Relaxed crystal structures

Ta5Ni4P4 (I4/m), relaxed in r2SCAN:
{"group": "I4/m", "cell": {"a": 9.891, "c": 3.502}, "sites": [["Ta", "2a", 0, 0, 0], ["Ta", "8h", 0.3052, 0.3685, 0], ["Ni", "8h", 0.1107, 0.5867, 0], ["P", "8h", 0.0549, 0.2596, 0]]}

TiNi4P2 (P42/mnm), relaxed in r2SCAN:
{"group": "P4_2/mnm", "cell": {"a": 6.785, "c": 3.507}, "sites": [["Ti", "2b", 0, 0, 0.5], ["Ni", "8i", 0.3306, 0.081, 0], ["P", "4g", 0.2222, 0.7778, 0]]}

CaNi5P3 (Cmcm), relaxed in r2SCAN:
{"group": "Cmcm", "cell": {"a": 3.539, "b": 11.587, "c": 11.409}, "sites": [["Ca", "4c", 0, 0.8398, 0.25], ["Ni", "8f", 0, 0.5487, 0.1449], ["Ni", "8f", 0, 0.1988, 0.0705], ["Ni", "4a", 0, 0, 0], ["P", "8f", 0, 0.3811, 0.0404], ["P", "4c", 0, 0.1167, 0.25]]}

MgNi5P3 (Cmcm), relaxed in r2SCAN:
{"group": "Cmcm", "cell": {"a": 3.428, "b": 11.629, "c": 11.452}, "sites": [["Mg", "4c", 0, 0.8711, 0.25], ["Ni", "8f", 0, 0.5439, 0.1461], ["Ni", "8f", 0, 0.2007, 0.0745], ["Ni", "4a", 0, 0, 0], ["P", "8f", 0, 0.3801, 0.0422], ["P", "4c", 0, 0.1218, 0.25]]}

Ni5CdP3 (Cmcm), relaxed in r2SCAN:
{"group": "Cmcm", "cell": {"a": 3.416, "b": 11.662, "c": 11.695}, "sites": [["Cd", "4c", 0, 0.8544, 0.25], ["Ni", "8f", 0, 0.5398, 0.1466], ["Ni", "8f", 0, 0.2006, 0.0766], ["Ni", "4a", 0, 0, 0], ["P", "8f", 0, 0.3795, 0.0357], ["P", "4c", 0, 0.1167, 0.25]]}

LuNi5P3 (Cmcm), relaxed in r2SCAN:
{"group": "Cmcm", "cell": {"a": 3.5, "b": 11.532, "c": 11.316}, "sites": [["Lu", "4c", 0, 0.8428, 0.25], ["Ni", "8f", 0, 0.5484, 0.1455], ["Ni", "8f", 0, 0.2018, 0.0747], ["Ni", "4a", 0, 0, 0], ["P", "8f", 0, 0.382, 0.0437], ["P", "4c", 0, 0.1191, 0.25]]}

CaCo2Ni3P3 (Cmcm), no spin, relaxed in r2SCAN:
{"group": "Cmcm", "cell": {"a": 3.517, "b": 11.579, "c": 11.292}, "sites": [["Ca", "4c", 0, 0.8427, 0.25], ["Ni", "8f", 0, 0.5506, 0.1437], ["Co", "8f", 0, 0.1973, 0.0673], ["Ni", "4a", 0, 0, 0], ["P", "8f", 0, 0.3777, 0.0387], ["P", "4c", 0, 0.1197, 0.25]]}

CaCo2Ni3P3 (Cmcm), relaxed in r2SCAN:
{"group": "Cmcm", "cell": {"a": 3.517, "b": 11.579, "c": 11.292}, "sites": [["Ca", "4c", 0, 0.8428, 0.25], ["Ni", "8f", 0, 0.5506, 0.1437], ["Co", "8f", 0, 0.1973, 0.0674], ["Ni", "4a", 0, 0, 0], ["P", "8f", 0, 0.3777, 0.0387], ["P", "4c", 0, 0.1197, 0.25]]}

YCo2Ni3P3 (Cmcm), relaxed in r2SCAN:
{"group": "Cmcm", "cell": {"a": 3.528, "b": 11.525, "c": 11.259}, "sites": [["Y", "4c", 0, 0.8409, 0.25], ["Ni", "8f", 0, 0.5479, 0.1444], ["Co", "8f", 0, 0.1978, 0.0707], ["Ni", "4a", 0, 0, 0], ["P", "8f", 0, 0.3782, 0.0399], ["P", "4c", 0, 0.1192, 0.25]]}
